Relaxed surfaces of MgZrO3 (R-3)

Miller indices refer to the conventional cell with roughly a = 5.4 Å, c = 14.2 Å. A slab's termination, or an adsorbate's site, needn't be the most stable one. Unless it was free, the lattice is the bulk crystal's, which may come from another functional.

A (11-20) slab (8 Mg, 24 O and 8 Zr atoms), relaxed in r2SCAN+rVV10:
40
Lattice="5.6013 0 0 0.5479 7.7058 0 0 0 25.1147" pbc="T T F"
O 0.158 1.964 7.594
O 3.865 4.628 7.885
O 2.348 6.873 7.856
Zr 4.293 6.444 8.51
Zr 1.49 1.049 8.557
Mg 4.27 2.786 8.571
Mg 1.972 4.94 8.676
O 3.643 0.781 9.094
O 2.151 3.03 9.355
O 5.935 5.768 9.596
O 3.221 5.853 10.217
O 0.825 0.775 10.441
O 4.959 3.08 10.483
Mg 4.448 1.104 11.131
Zr 1.406 2.74 11.218
Zr 4.749 4.934 11.234
Mg 1.604 6.614 11.254
O 1.173 4.621 11.979
O 5.239 6.929 12.029
O 2.906 1.892 12.255
O 0.169 1.961 12.859
O 3.985 4.63 13.085
O 2.449 6.937 13.136
Zr 1.668 1.112 13.897
Mg 2.019 4.945 13.86
Zr 4.475 6.624 13.881
Mg 4.228 2.748 13.984
O 3.717 0.773 14.632
O 2.25 3.078 14.674
O 6.003 5.705 14.897
O 3.289 5.791 15.519
O 0.923 0.822 15.759
O 5.033 3.072 16.02
Mg 1.651 6.619 16.439
Mg 4.405 1.067 16.544
Zr 1.584 2.804 16.558
Zr 4.931 5.115 16.605
O 5.359 6.931 17.23
O 1.274 4.686 17.259
O 2.916 1.888 17.521

A (11-20) slab (8 Mg, 24 O and 8 Zr atoms), relaxed in r2SCAN+rVV10:
40
Lattice="5.6013 0 0 0.5479 7.7058 0 0 0 26.6917" pbc="T T F"
O 3.311 5.72 8.291
O 1.706 0.726 8.558
O 4.713 2.654 8.61
Mg 3.671 0.887 9.157
Mg 1.756 6.544 9.242
Zr 1.039 2.43 9.306
Zr 4.49 4.66 9.257
O 0.993 4.546 9.401
O 5.23 6.93 9.993
O 2.798 2.085 10.514
O 0.152 1.939 11.045
O 3.949 4.626 11.217
O 2.472 6.889 11.211
Zr 4.577 6.592 11.884
Zr 1.722 1.065 12.019
Mg 4.142 2.723 12.033
Mg 2.081 4.977 12.134
O 3.722 0.715 12.756
O 2.191 3.082 12.87
O 5.997 5.738 13.029
O 3.227 5.821 13.663
O 0.884 0.77 13.822
O 4.954 3.138 13.936
Mg 1.542 6.582 14.558
Mg 4.534 1.13 14.658
Zr 1.352 2.788 14.672
Zr 4.646 4.967 14.808
O 1.15 4.669 15.481
O 5.274 6.933 15.474
O 2.923 1.914 15.646
O 0.277 1.768 16.177
O 3.994 4.628 16.699
O 2.629 7.013 17.291
Zr 2.035 1.423 17.386
Mg 1.866 5.015 17.45
Zr 4.734 6.898 17.435
Mg 5.005 2.966 17.535
O 3.963 1.199 18.082
O 1.368 3.127 18.134
O 5.912 5.839 18.4

A (11-20) slab (12 Mg, 36 O and 12 Zr atoms), relaxed in r2SCAN+rVV10 with the first 22 atoms held:
60
Lattice="5.6013 0 0 0.5479 7.7058 0 0 0 30.435" pbc="T T F"
O 2.923 1.928 12.294
O 0.151 1.925 12.82
O 3.975 4.636 13.083
O 2.462 6.943 13.099
Zr 1.654 1.085 13.887
Mg 4.164 2.73 13.887
Mg 1.986 4.975 13.887
Zr 4.495 6.621 13.887
O 3.687 0.763 14.676
O 2.174 3.07 14.692
O 5.998 5.781 14.955
O 3.226 5.778 15.48
O 0.9 0.783 15.743
O 4.988 3.09 15.759
Mg 4.512 1.123 16.548
Zr 1.42 2.768 16.548
Zr 4.729 4.938 16.548
Mg 1.637 6.583 16.548
O 1.161 4.616 17.336
O 5.249 6.923 17.352
O 2.923 1.928 17.615
O 0.151 1.925 18.141
O 0.171 1.981 7.595
O 3.872 4.638 7.886
O 2.362 6.89 7.851
Zr 4.3 6.456 8.509
Zr 1.504 1.065 8.557
Mg 4.283 2.798 8.574
Mg 1.981 4.946 8.679
O 3.655 0.792 9.102
O 2.16 3.04 9.368
O 5.943 5.776 9.597
O 3.223 5.861 10.211
O 0.841 0.782 10.435
O 4.966 3.091 10.484
Mg 4.463 1.111 11.136
Zr 1.408 2.749 11.229
Zr 4.747 4.945 11.234
Mg 1.605 6.618 11.245
O 1.164 4.625 11.992
O 5.242 6.933 12.031
O 3.982 4.626 18.404
O 2.458 6.934 18.443
Zr 1.666 1.103 19.206
Mg 2.017 4.941 19.19
Zr 4.477 6.614 19.201
Mg 4.213 2.742 19.299
O 3.709 0.762 19.951
O 2.234 3.071 20
O 6.001 5.698 20.224
O 3.281 5.782 20.838
O 0.915 0.813 21.067
O 5.021 3.06 21.333
Mg 1.641 6.612 21.756
Mg 4.392 1.055 21.861
Zr 1.57 2.788 21.878
Zr 4.924 5.103 21.926
O 5.352 6.921 22.549
O 1.261 4.669 22.584
O 2.904 1.872 22.84
